Relaxed point defects in Hf7ZrO16 (P-1)

Each is one defect in a periodic cell, named by the atoms that it adds and removes. Nearby atoms may have rearranged, and its site needn't be the most stable one. Unless it was free, the lattice is the bulk crystal's, which may come from another functional.

H in place of one O atom (HHf28O63Zr4, charge -1), loosely relaxed in r2SCAN:
96
Lattice="5.1109 -3.9382 -7.9499 -6.3198 -8.2262 0.003 -5.5709 4.271 -7.9427" pbc="T T T"
O -4.391 -5.365 -15.008
O -1.254 -1.228 -15.021
O -7.11 -6.079 -14.027
O -3.931 -1.964 -14.005
Hf -3.637 -4.065 -13.647
Hf -0.485 0.061 -13.649
O -2.487 -5.703 -12.957
O 0.601 -1.61 -13.004
Hf -6.61 -5.039 -12.224
Hf -3.45 -0.937 -12.178
O -5.652 -7.069 -12.037
O -2.497 -2.946 -12.018
O -4.525 -4.77 -11.798
O -1.379 -0.643 -11.783
Hf -3.567 -6.793 -11.629
Hf -0.421 -2.696 -11.636
O -6.933 -3.314 -11.212
O -1.628 -7.478 -11.013
O 1.529 -3.362 -11.035
O -3.833 0.728 -11.023
O -7.679 -6.117 -10.854
O -4.501 -2.002 -10.804
Hf -6.531 -7.793 -10.209
Hf -3.374 -3.68 -10.188
O -9.673 -4.139 -10.056
O -4.33 -8.161 -10.027
O -1.158 -4.086 -10.032
O -6.521 0.003 -10.026
O -3.08 -5.769 -9.812
O 0.075 -1.658 -9.817
Hf -0.862 -6.177 -9.656
Zr 2.302 -2.046 -9.664
Hf -3.054 2.026 -9.703
Zr -6.252 -2.177 -9.629
H -7.507 -4.289 -9.073
O 0.28 -7.886 -9.049
O 3.439 -3.782 -9.047
O -5.023 -3.742 -8.984
O -1.896 0.376 -9.039
O -5.799 -6.48 -8.831
O -2.582 -2.366 -8.839
Hf -3.848 -7.134 -8.197
Hf -9.066 -3.149 -8.208
Hf -0.667 -3.052 -8.211
Hf -5.994 1.033 -8.214
O 0.288 -5.097 -8.066
O -2.872 -9.206 -8.041
O -5.032 -0.951 -8.019
O -1.743 -6.923 -7.859
O -3.888 1.327 -7.855
O 1.422 -2.815 -7.822
Hf -0.757 -9 -7.699
Hf 2.382 -4.855 -7.676
Hf -6.235 -4.813 -7.684
Hf -2.959 -0.718 -7.673
O -7.061 -2.685 -7.632
O -4.217 -5.497 -7.06
O -1.019 -1.392 -7.067
O -4.894 -8.253 -6.85
O -1.737 -4.118 -6.854
O -10.227 -4.131 -6.844
O -7.037 0.004 -6.8
Hf -3.751 -9.959 -6.236
Zr -0.591 -5.853 -6.226
Zr -9.059 -5.818 -6.204
Hf -5.903 -1.717 -6.194
O -6.875 -6.222 -6.086
O -3.708 -2.116 -6.061
O -0.283 -7.959 -5.887
O 2.864 -3.818 -5.852
O -5.626 -3.812 -5.805
O -2.461 0.266 -5.84
Hf -3.444 -4.209 -5.703
Hf -0.26 -0.098 -5.686
O -2.332 -5.905 -5.11
O 0.867 -1.803 -5.074
O -2.995 -8.66 -4.875
O -8.307 -4.526 -4.798
O 0.184 -4.534 -4.848
O -5.136 -0.409 -4.817
Hf -6.367 -5.182 -4.241
Hf -3.218 -1.088 -4.232
O -5.436 -7.243 -4.098
O -2.275 -3.136 -4.08
O -1.129 -0.84 -3.856
O -4.283 -4.952 -3.844
Hf -3.342 -6.999 -3.719
Hf -0.2 -2.881 -3.698
O -7.409 -6.281 -2.862
O -4.265 -2.173 -2.855
Hf -6.29 -7.986 -2.243
Hf -3.133 -3.885 -2.249
O -2.861 -6 -1.879
O 0.296 -1.855 -1.882
O -5.508 -6.714 -0.882
O -2.376 -2.583 -0.867

H in place of one O atom (HHf28O63Zr4, atomic moments summing to 0.7 μB), loosely relaxed in r2SCAN:
96
Lattice="5.1109 -3.9382 -7.9499 -6.3198 -8.2262 0.003 -5.5709 4.271 -7.9427" pbc="T T T"
O -4.412 -5.339 -15.01
O -1.257 -1.22 -14.999
O -7.108 -6.056 -14.01
O -3.902 -1.947 -14.012
Hf -3.647 -4.027 -13.634
Hf -0.491 0.084 -13.631
O -2.511 -5.724 -13.015
O 0.64 -1.612 -13.006
Hf -6.593 -5.013 -12.213
Hf -3.442 -0.903 -12.176
O -5.652 -7.061 -12.04
O -2.496 -2.954 -12.032
O -4.513 -4.769 -11.792
O -1.353 -0.649 -11.793
Hf -3.562 -6.809 -11.646
Hf -0.421 -2.709 -11.648
O -1.617 -7.486 -11.053
O -6.974 -3.305 -11.111
O 1.512 -3.384 -11.042
O -3.797 0.751 -11.01
O -7.654 -6.08 -10.821
O -4.471 -1.994 -10.796
Hf -6.524 -7.795 -10.206
Hf -3.361 -3.7 -10.201
O -9.634 -4.07 -10.07
O -1.165 -4.082 -10.061
O -4.321 -8.175 -10.05
O -6.492 0.048 -10.032
O -3.068 -5.787 -9.826
O 0.07 -1.669 -9.819
Hf -0.861 -6.177 -9.667
Zr -6.195 -2.054 -9.662
Zr 2.286 -2.053 -9.669
Hf -3.028 2.051 -9.659
O 0.285 -7.879 -9.063
O -5.063 -3.788 -9.043
O 3.439 -3.766 -9.04
O -1.891 0.357 -9.044
O -5.753 -6.499 -8.822
O -2.598 -2.403 -8.817
Hf -3.816 -7.167 -8.208
O 0.307 -5.092 -8.172
Hf -0.659 -3.067 -8.214
Hf -9.163 -3.043 -8.197
Hf -6 1.067 -8.202
O -8.207 -5.083 -8.072
O -2.874 -9.202 -8.048
O -5.047 -0.971 -8.035
O -1.741 -6.939 -7.867
O -7.07 -2.811 -7.808
O 1.431 -2.797 -7.813
O -3.904 1.301 -7.844
Hf -0.781 -8.941 -7.682
Hf -6.117 -4.854 -7.668
Hf 2.366 -4.834 -7.663
Hf -2.954 -0.736 -7.685
O -1.029 -1.411 -7.054
O -4.168 -5.524 -7.023
O -4.896 -8.257 -6.859
O -1.736 -4.157 -6.843
O -10.231 -4.126 -6.846
O -7.065 -0.027 -6.847
Zr -0.538 -5.817 -6.276
Hf -3.748 -9.941 -6.229
Zr -9.084 -5.844 -6.218
Hf -5.934 -1.716 -6.224
O -6.853 -6.233 -6.069
O -3.712 -2.121 -6.081
O -0.275 -7.947 -5.841
O -5.618 -3.809 -5.839
O 2.873 -3.796 -5.836
O -2.463 0.274 -5.85
Hf -3.419 -4.156 -5.701
Hf -0.254 -0.105 -5.691
H -2.318 -5.895 -5.101
O 0.895 -1.776 -5.061
O -2.965 -8.582 -4.896
O -8.292 -4.525 -4.851
O -5.148 -0.419 -4.866
O 0.193 -4.529 -4.789
Hf -6.369 -5.199 -4.249
Hf -3.217 -1.087 -4.243
O -5.446 -7.255 -4.081
O -2.258 -3.154 -4.108
O -4.215 -5.016 -3.927
O -1.134 -0.842 -3.853
Hf -3.384 -7.022 -3.66
Hf -0.163 -2.872 -3.692
O -7.433 -6.283 -2.888
O -4.277 -2.202 -2.912
Hf -6.32 -7.979 -2.245
Hf -3.128 -3.848 -2.247
O -2.857 -5.944 -1.868
O 0.338 -1.816 -1.858
O -5.522 -6.667 -0.897
O -2.366 -2.553 -0.883

H in place of one O atom (HHf28O63Zr4, charge -3), loosely relaxed in r2SCAN:
96
Lattice="5.1109 -3.9382 -7.9499 -6.3198 -8.2262 0.003 -5.5709 4.271 -7.9427" pbc="T T T"
O -4.389 -5.374 -14.986
O -1.263 -1.231 -15.028
O -7.114 -6.077 -14.021
O -3.934 -1.965 -14.009
Hf -3.635 -4.07 -13.642
Hf -0.461 0.041 -13.638
O -2.479 -5.705 -12.956
O 0.6 -1.602 -12.992
Hf -6.609 -5.043 -12.222
Hf -3.447 -0.924 -12.167
O -5.653 -7.063 -12.034
O -2.489 -2.95 -12.019
O -4.524 -4.77 -11.805
O -1.392 -0.643 -11.762
Hf -0.405 -2.684 -11.656
Hf -3.562 -6.824 -11.631
O -6.936 -3.319 -11.222
O -1.624 -7.489 -10.983
O 1.526 -3.378 -11.021
O -3.861 0.684 -10.986
O -7.687 -6.118 -10.858
O -4.502 -2.019 -10.824
Hf -6.537 -7.786 -10.2
Hf -3.382 -3.689 -10.189
O -9.651 -4.116 -10.099
O -4.335 -8.163 -10.005
O -1.157 -4.097 -10.032
O -6.517 0.017 -10.03
O -3.079 -5.772 -9.799
O 0.075 -1.664 -9.814
Hf -0.863 -6.179 -9.65
Zr 2.3 -2.043 -9.665
Zr -6.243 -2.168 -9.639
Hf -3.038 2.075 -9.643
H -7.526 -4.242 -9.108
O 0.291 -7.882 -9.038
O -5.037 -3.757 -9.013
O 3.439 -3.78 -9.041
O -1.894 0.365 -9.034
O -5.806 -6.478 -8.828
O -2.584 -2.373 -8.845
Hf -3.866 -7.119 -8.189
Hf -9.004 -3.195 -8.191
Hf -0.67 -3.054 -8.222
Hf -5.989 1.018 -8.213
O 0.291 -5.097 -8.068
O -2.869 -9.208 -8.038
O -5.03 -0.984 -8.037
O -1.744 -6.924 -7.849
O 1.422 -2.817 -7.819
O -3.961 1.247 -7.825
Hf -0.742 -9.019 -7.697
Hf 2.39 -4.857 -7.672
Hf -6.306 -4.791 -7.666
O -7.015 -2.604 -7.689
Hf -2.967 -0.71 -7.671
O -1.01 -1.406 -7.075
O -4.22 -5.502 -7.034
O -4.9 -8.261 -6.854
O -1.743 -4.126 -6.865
O -10.261 -4.114 -6.849
O -7.031 0.014 -6.79
Zr -9.043 -5.762 -6.369
Hf -3.747 -9.955 -6.235
Zr -0.591 -5.855 -6.227
Hf -5.898 -1.725 -6.203
O -6.855 -6.241 -6.098
O -3.708 -2.127 -6.064
O -0.283 -7.958 -5.885
O -5.645 -3.799 -5.777
O 2.863 -3.816 -5.847
O -2.44 0.239 -5.846
Hf -3.456 -4.214 -5.703
Hf -0.28 -0.087 -5.687
O -2.319 -5.891 -5.098
O 0.877 -1.798 -5.064
O -2.991 -8.644 -4.89
O 0.185 -4.52 -4.863
O -5.124 -0.407 -4.831
O -8.311 -4.531 -4.736
Hf -6.406 -5.185 -4.256
Hf -3.207 -1.079 -4.244
O -5.444 -7.241 -4.097
O -2.265 -3.131 -4.083
O -4.29 -4.951 -3.844
O -1.123 -0.837 -3.842
Hf -3.352 -6.993 -3.709
Hf -0.175 -2.88 -3.685
O -4.273 -2.179 -2.87
O -7.412 -6.29 -2.848
Hf -3.131 -3.885 -2.258
Hf -6.275 -7.978 -2.233
O -2.842 -5.985 -1.899
O 0.31 -1.835 -1.867
O -5.515 -6.713 -0.88
O -2.387 -2.578 -0.876

H in place of one O atom (HHf28O63Zr4, charge -2, atomic moments summing to 0.7 μB), loosely relaxed in r2SCAN:
96
Lattice="5.1109 -3.9382 -7.9499 -6.3198 -8.2262 0.003 -5.5709 4.271 -7.9427" pbc="T T T"
O -4.389 -5.365 -15
O -1.259 -1.229 -15.03
O -7.107 -6.078 -14.028
O -3.932 -1.962 -14.009
Hf -0.469 0.048 -13.652
Hf -3.636 -4.064 -13.645
O -2.484 -5.702 -12.96
O 0.598 -1.603 -13.006
Hf -6.609 -5.042 -12.226
Hf -3.447 -0.93 -12.176
O -5.654 -7.065 -12.039
O -2.491 -2.946 -12.021
O -4.525 -4.769 -11.805
O -1.384 -0.639 -11.782
Hf -0.407 -2.685 -11.654
Hf -3.562 -6.812 -11.635
O -6.931 -3.312 -11.227
O -1.622 -7.48 -11.002
O 1.531 -3.368 -11.033
O -3.842 0.712 -11.01
O -7.68 -6.112 -10.851
O -4.497 -2.008 -10.814
Hf -6.533 -7.79 -10.208
Hf -3.375 -3.684 -10.193
O -9.659 -4.128 -10.074
O -4.332 -8.161 -10.018
O -1.156 -4.091 -10.036
O -6.519 0.009 -10.032
O -3.078 -5.77 -9.81
O 0.076 -1.66 -9.822
Hf -0.861 -6.175 -9.657
Zr 2.302 -2.044 -9.669
Hf -3.046 2.047 -9.669
Zr -6.246 -2.174 -9.639
H -7.509 -4.23 -9.11
O 0.287 -7.883 -9.048
O 3.441 -3.78 -9.047
O -5.031 -3.75 -9.005
O -1.899 0.357 -9.049
O -5.802 -6.478 -8.835
O -2.584 -2.375 -8.84
Hf -3.855 -7.124 -8.198
Hf -9.036 -3.153 -8.21
Hf -0.668 -3.053 -8.221
Hf -5.995 1.02 -8.217
O 0.29 -5.097 -8.068
O -2.869 -9.206 -8.043
O -5.034 -0.971 -8.03
O -1.741 -6.921 -7.859
O -3.936 1.277 -7.856
O 1.424 -2.814 -7.826
Hf -0.75 -9.005 -7.703
Hf 2.387 -4.854 -7.679
Hf -6.269 -4.801 -7.682
O -7.04 -2.634 -7.665
Hf -2.964 -0.716 -7.675
O -4.217 -5.496 -7.056
O -1.011 -1.397 -7.079
O -4.894 -8.255 -6.855
O -10.239 -4.127 -6.869
O -1.737 -4.12 -6.859
O -7.034 0.012 -6.794
Zr -9.045 -5.789 -6.303
Hf -3.747 -9.957 -6.24
Zr -0.59 -5.852 -6.229
Hf -5.899 -1.721 -6.201
O -6.859 -6.228 -6.096
O -3.707 -2.121 -6.065
O -0.283 -7.957 -5.89
O 2.866 -3.816 -5.855
O -2.444 0.25 -5.85
O -5.639 -3.805 -5.798
Hf -3.453 -4.212 -5.71
Hf -0.27 -0.09 -5.693
O -2.329 -5.901 -5.113
O 0.871 -1.802 -5.077
O -2.993 -8.657 -4.882
O 0.184 -4.529 -4.854
O -8.307 -4.53 -4.759
O -5.128 -0.407 -4.828
Hf -6.388 -5.184 -4.25
Hf -3.21 -1.081 -4.243
O -5.437 -7.243 -4.1
O -2.268 -3.132 -4.086
O -4.286 -4.949 -3.851
O -1.123 -0.837 -3.854
Hf -3.346 -6.995 -3.72
Hf -0.185 -2.877 -3.695
O -7.407 -6.285 -2.854
O -4.267 -2.172 -2.866
Hf -3.131 -3.882 -2.26
Hf -6.28 -7.98 -2.241
O -2.851 -5.99 -1.897
O 0.303 -1.843 -1.878
O -5.509 -6.708 -0.887
O -2.382 -2.579 -0.875

H in place of one O atom (HHf56O127Zr8, charge +1), loosely relaxed in r2SCAN:
192
Lattice="10.6818 -8.2092 -0.0072 11.4307 4.288 -7.9529 1.2089 12.1643 7.9469" pbc="T T T"
O 18.439 -0.007 -6.862
O 13.101 4.122 -6.845
Hf 19.579 -1.695 -6.24
Zr 14.245 2.399 -6.228
O 16.477 2.014 -6.072
O 11.109 6.134 -6.062
O 19.885 -3.78 -5.855
O 14.544 0.294 -5.855
Hf 16.75 -0.083 -5.7
Hf 11.407 4.038 -5.69
O 17.898 -1.76 -5.07
O 12.532 2.34 -5.069
O 17.205 -4.498 -4.851
O 11.851 -0.409 -4.858
O 20.361 -0.332 -4.903
O 15.032 3.712 -4.849
Hf 13.787 -1.075 -4.251
Hf 16.957 3.046 -4.255
Hf 11.617 7.16 -4.261
Hf 8.461 3.048 -4.241
O 14.736 -3.108 -4.09
O 9.402 0.997 -4.084
O 17.885 0.995 -4.087
O 12.559 5.119 -4.092
O 15.878 -0.818 -3.863
O 19.127 3.228 -3.944
O 10.539 3.304 -3.859
O 13.697 7.41 -3.869
Hf 16.832 -2.843 -3.703
Hf 11.479 1.248 -3.707
Hf 19.933 1.214 -3.652
Hf 14.652 5.373 -3.705
O 11.241 8.889 -3.189
O 13.415 0.587 -3.103
O 8.089 4.707 -3.089
O 16.604 4.707 -3.111
O 12.731 -2.147 -2.875
O 7.413 1.958 -2.871
O 15.903 1.971 -2.886
O 10.558 6.109 -2.877
O 19.059 6.06 -2.893
O 13.744 10.191 -2.86
Hf 13.868 -3.84 -2.26
Hf 8.531 0.255 -2.254
Hf 17.013 0.269 -2.262
Hf 11.688 4.385 -2.267
Hf 14.852 8.482 -2.261
Hf 20.196 4.393 -2.249
O 10.74 -0.13 -2.092
O 5.401 4.002 -2.096
O 13.894 4.007 -2.108
O 8.58 8.11 -2.13
O 17.059 8.094 -2.109
O 11.716 12.227 -2.092
O 14.15 -5.929 -1.88
O 8.824 -1.827 -1.874
O 17.34 -1.802 -1.878
O 11.961 2.289 -1.874
O 20.468 2.299 -1.88
O 15.148 6.395 -1.887
Hf 11.028 -2.223 -1.737
Zr 5.693 1.891 -1.721
Zr 14.183 1.908 -1.729
Hf 8.859 5.996 -1.72
Hf 17.355 6.005 -1.728
Zr 12.018 10.126 -1.722
O 12.169 -3.907 -1.1
O 6.843 0.171 -1.087
O 15.337 0.192 -1.11
O 9.987 4.304 -1.119
O 18.49 4.295 -1.128
O 13.136 8.386 -1.13
O 11.476 -6.655 -0.888
O 6.141 -2.547 -0.867
O 14.639 -2.539 -0.884
O 9.293 1.547 -0.865
O 17.804 1.562 -0.895
O 12.448 5.666 -0.876
O 20.954 5.682 -0.883
O 15.614 9.775 -0.881
Hf 8.076 -3.207 -0.263
Hf 2.734 0.895 -0.267
Hf 11.229 0.911 -0.27
Hf 5.897 5.012 -0.267
Hf 14.391 5.018 -0.271
Hf 17.553 9.127 -0.276
Hf 12.216 13.242 -0.258
Hf 9.054 9.133 -0.249
O 9.027 -5.233 -0.101
O 3.689 -1.138 -0.123
O 12.196 -1.129 -0.129
O 6.846 2.982 -0.095
O 15.343 2.984 -0.102
O 9.997 7.094 -0.132
O 18.508 7.095 -0.14
O 13.164 11.202 -0.099
O 10.168 -2.95 0.112
O 4.823 1.143 0.133
O 13.32 1.146 0.119
O 7.987 5.256 0.094
O 16.488 5.259 0.085
O 11.145 9.369 0.123
O 19.647 9.381 0.127
O 14.304 13.482 0.094
Hf 11.116 -5.001 0.256
Hf 5.774 -0.894 0.276
Hf 14.301 -0.875 0.261
Hf 8.936 3.229 0.258
Hf 17.432 3.228 0.257
Hf 12.092 7.332 0.266
Hf 20.595 7.348 0.267
Hf 15.254 11.441 0.261
O 7.737 -1.561 0.926
O 2.367 2.559 0.884
O 10.869 2.562 0.873
O 5.538 6.676 0.882
O 14.032 6.681 0.873
O 8.694 10.786 0.881
O 17.192 10.786 0.875
O 11.851 14.9 0.886
O 10.182 -0.201 1.141
O 4.837 3.933 1.103
O 13.337 3.935 1.102
O 7.99 8.059 1.106
O 16.492 8.061 1.097
O 11.157 12.155 1.103
Zr 11.395 -1.882 1.664
Hf 5.966 2.239 1.715
Hf 14.473 2.237 1.714
Zr 9.135 6.34 1.728
Zr 17.638 6.348 1.719
Hf 12.292 10.456 1.72
O 8.182 1.839 1.866
O 2.871 5.949 1.869
O 11.357 5.949 1.874
O 6.001 10.054 1.874
O 14.502 10.062 1.874
O 9.18 14.173 1.883
O 11.613 -3.962 2.09
O 6.274 0.149 2.107
O 14.765 0.147 2.1
O 9.429 4.229 2.094
O 17.93 4.24 2.089
O 12.587 8.365 2.095
Hf 8.458 -0.179 2.237
Hf 3.147 3.847 2.257
Hf 11.642 3.857 2.254
Hf 6.296 7.975 2.265
Hf 14.796 7.98 2.252
Hf 9.464 12.084 2.258
H 9.606 -1.94 2.816
O 12.764 2.148 2.857
O 4.272 2.161 2.87
O 7.419 6.273 2.881
O 15.918 6.278 2.872
O 10.593 10.387 2.874
O 12.044 -0.623 3.13
O 6.743 3.527 3.088
O 15.238 3.529 3.09
O 9.911 7.655 3.1
Hf 8.677 2.875 3.701
Hf 3.352 6.979 3.715
Hf 11.848 6.988 3.698
Hf 6.498 11.082 3.703
O 9.627 0.805 3.842
O 4.286 4.934 3.856
O 12.787 4.934 3.853
O 7.443 9.052 3.861
O 10.766 3.113 4.087
O 5.425 7.234 4.095
O 13.926 7.24 4.086
O 8.591 11.346 4.09
Hf 11.719 1.093 4.246
Hf 6.366 5.186 4.245
Hf 14.868 5.191 4.24
Hf 9.533 9.312 4.246
O 8.304 4.518 4.847
O 2.972 8.644 4.847
O 6.126 12.742 4.849
O 11.472 8.646 4.855
O 10.795 5.899 5.064
O 5.444 10.008 5.082
Hf 11.921 4.203 5.69
Hf 6.576 8.318 5.697
O 8.785 7.945 5.851
O 3.446 12.027 5.856
O 12.214 2.119 6.065
O 6.857 6.223 6.069
Zr 9.079 5.84 6.22
Hf 3.744 9.939 6.23
O 10.227 4.122 6.846
O 4.878 8.238 6.846

H in place of one O atom (HHf28O63Zr4, charge +1), loosely relaxed in HSE06:
96
Lattice="5.1109 -3.9382 -7.9499 -6.3198 -8.2262 0.003 -5.5709 4.271 -7.9427" pbc="T T T"
O -4.419 -5.325 -15.013
O -1.245 -1.207 -15.022
O -7.111 -6.044 -14
O -3.918 -1.937 -14.019
Hf -3.633 -4.041 -13.632
Hf -0.485 0.084 -13.628
O -2.52 -5.734 -13.031
O 0.63 -1.619 -13.023
Hf -6.604 -5.015 -12.201
Hf -3.436 -0.912 -12.179
O -5.663 -7.059 -12.028
O -2.501 -2.955 -12.027
O -4.516 -4.772 -11.812
O -1.355 -0.656 -11.805
Hf -0.413 -2.706 -11.65
Hf -3.566 -6.814 -11.649
O -1.613 -7.473 -11.061
O 1.52 -3.364 -11.053
O -6.974 -3.287 -11.13
O -3.808 0.759 -11.056
O -7.649 -6.074 -10.806
O -4.463 -1.986 -10.787
Hf -6.526 -7.795 -10.204
Hf -3.366 -3.699 -10.199
O -9.641 -4.071 -10.055
O -4.325 -8.174 -10.04
O -1.157 -4.087 -10.035
O -6.496 0.047 -10.03
O -3.064 -5.793 -9.832
O 0.071 -1.671 -9.823
Hf -0.863 -6.183 -9.686
Zr -6.191 -2.059 -9.663
Zr 2.291 -2.048 -9.676
Hf -3.034 2.038 -9.666
O 0.268 -7.88 -9.073
O -5.078 -3.796 -9.066
O 3.434 -3.762 -9.064
O -1.913 0.345 -9.071
O -5.757 -6.513 -8.803
O -2.604 -2.425 -8.795
Hf -3.823 -7.16 -8.207
Hf -9.163 -3.049 -8.187
Hf -0.667 -3.049 -8.215
Hf -5.997 1.061 -8.203
O -8.216 -5.086 -8.063
O 0.302 -5.083 -8.07
O -2.874 -9.185 -8.044
O -5.053 -0.973 -8.034
O -3.903 1.3 -7.855
O -1.717 -6.907 -7.843
O -7.064 -2.812 -7.822
O 1.434 -2.803 -7.826
Hf -0.781 -8.956 -7.689
Hf -6.122 -4.853 -7.67
Hf 2.41 -4.825 -7.682
Hf -2.957 -0.732 -7.687
O -1.029 -1.395 -7.075
O -4.158 -5.506 -7.035
O -4.882 -8.248 -6.841
O -1.706 -4.159 -6.796
O -10.217 -4.118 -6.822
O -7.053 -0.018 -6.83
Zr -0.499 -5.828 -6.283
Hf -3.749 -9.935 -6.233
Zr -9.088 -5.839 -6.216
Hf -5.933 -1.713 -6.223
O -6.858 -6.231 -6.061
O -3.718 -2.115 -6.069
O -0.281 -7.91 -5.863
O 2.877 -3.802 -5.852
O -2.463 0.275 -5.858
O -5.617 -3.811 -5.846
Hf -3.433 -4.141 -5.708
Hf -0.256 -0.105 -5.695
H -2.275 -5.911 -5.133
O 0.874 -1.799 -5.087
O -2.971 -8.589 -4.88
O 0.153 -4.579 -4.812
O -8.296 -4.54 -4.836
O -5.153 -0.432 -4.845
Hf -6.374 -5.201 -4.251
Hf -3.222 -1.078 -4.241
O -5.451 -7.253 -4.073
O -2.274 -3.151 -4.095
O -4.197 -5.024 -3.939
O -1.129 -0.849 -3.862
Hf -0.172 -2.866 -3.699
Hf -3.394 -7.04 -3.634
O -7.419 -6.273 -2.869
O -4.263 -2.181 -2.874
Hf -6.316 -7.975 -2.249
Hf -3.127 -3.849 -2.241
O -2.853 -5.945 -1.871
O 0.336 -1.828 -1.884
O -5.524 -6.683 -0.876
O -2.365 -2.561 -0.871

H in place of one O atom (HHf28O63Zr4, atomic moments summing to 0.7 μB), loosely relaxed in HSE06:
96
Lattice="5.1109 -3.9382 -7.9499 -6.3198 -8.2262 0.003 -5.5709 4.271 -7.9427" pbc="T T T"
O -4.398 -5.32 -15.041
O -1.255 -1.206 -15.02
O -7.112 -6.058 -14.001
O -3.904 -1.94 -14.005
Hf -3.65 -4.025 -13.639
Hf -0.494 0.079 -13.635
O -2.524 -5.733 -13.039
O 0.632 -1.621 -13.029
Hf -6.592 -5.016 -12.21
Hf -3.447 -0.904 -12.176
O -5.654 -7.057 -12.03
O -2.5 -2.952 -12.03
O -4.505 -4.77 -11.802
O -1.344 -0.651 -11.804
Hf -3.556 -6.808 -11.649
Hf -0.417 -2.704 -11.649
O -1.614 -7.471 -11.072
O 1.519 -3.365 -11.057
O -6.966 -3.281 -11.14
O -3.787 0.767 -11.025
O -7.64 -6.074 -10.797
O -4.466 -1.99 -10.78
Hf -6.521 -7.793 -10.206
Hf -3.359 -3.697 -10.205
O -9.634 -4.071 -10.054
O -1.171 -4.077 -10.062
O -4.322 -8.178 -10.04
O -6.494 0.046 -10.018
O -3.065 -5.79 -9.834
O 0.079 -1.672 -9.825
Hf -0.856 -6.177 -9.668
Zr -6.192 -2.058 -9.665
Zr 2.289 -2.06 -9.666
Hf -3.025 2.046 -9.657
O 0.274 -7.892 -9.093
O -5.076 -3.794 -9.066
O 3.419 -3.774 -9.058
O -1.897 0.351 -9.058
O -5.756 -6.511 -8.806
O -2.598 -2.41 -8.81
Hf -3.821 -7.172 -8.209
O 0.296 -5.079 -8.177
Hf -0.662 -3.073 -8.218
Hf -9.164 -3.046 -8.194
Hf -6.001 1.069 -8.202
O -8.21 -5.084 -8.056
O -2.879 -9.208 -8.04
O -5.048 -0.972 -8.034
O -1.741 -6.952 -7.892
O -7.063 -2.81 -7.827
O 1.431 -2.8 -7.815
O -3.9 1.301 -7.848
Hf -0.774 -8.937 -7.685
Hf -6.115 -4.852 -7.671
Hf 2.353 -4.838 -7.663
Hf -2.949 -0.735 -7.69
O -1.027 -1.404 -7.068
O -4.168 -5.511 -7.039
O -4.882 -8.25 -6.838
O -1.747 -4.152 -6.848
O -10.216 -4.119 -6.823
O -7.052 -0.018 -6.832
Zr -0.567 -5.814 -6.261
Hf -3.745 -9.943 -6.229
Zr -9.085 -5.84 -6.216
Hf -5.934 -1.709 -6.226
O -6.857 -6.232 -6.059
O -3.717 -2.11 -6.071
O -2.461 0.278 -5.859
O -0.27 -7.974 -5.846
O -5.621 -3.81 -5.847
O 2.873 -3.802 -5.846
Hf -3.432 -4.142 -5.709
Hf -0.256 -0.109 -5.693
H -2.331 -5.906 -5.133
O 0.882 -1.781 -5.075
O -2.97 -8.604 -4.871
O -5.152 -0.428 -4.851
O -8.299 -4.543 -4.835
O 0.204 -4.533 -4.763
Hf -6.374 -5.201 -4.246
Hf -3.218 -1.082 -4.243
O -5.451 -7.253 -4.067
O -2.262 -3.152 -4.1
O -4.207 -5.024 -3.939
O -1.132 -0.84 -3.861
Hf -0.156 -2.872 -3.692
Hf -3.389 -7.034 -3.646
O -7.424 -6.273 -2.862
O -4.261 -2.193 -2.898
Hf -6.323 -7.976 -2.239
Hf -3.124 -3.848 -2.248
O -2.849 -5.948 -1.88
O 0.339 -1.819 -1.866
O -5.529 -6.689 -0.871
O -2.372 -2.563 -0.869
